Relaxed crystal structures

LiGaSi2O6 (C222), relaxed in r2SCAN:
{"group": "C222", "cell": {"a": 5.309, "b": 9.183, "c": 5.479}, "sites": [["Li", "2a", 0, 0, 0], ["Ga", "2b", 0.5, 0, 0], ["Si", "4k", 0.25, 0.25, 0.3335], ["O", "8l", 0.2647, 0.105, 0.1668], ["O", "4h", 0, 0.2376, 0.5]]}
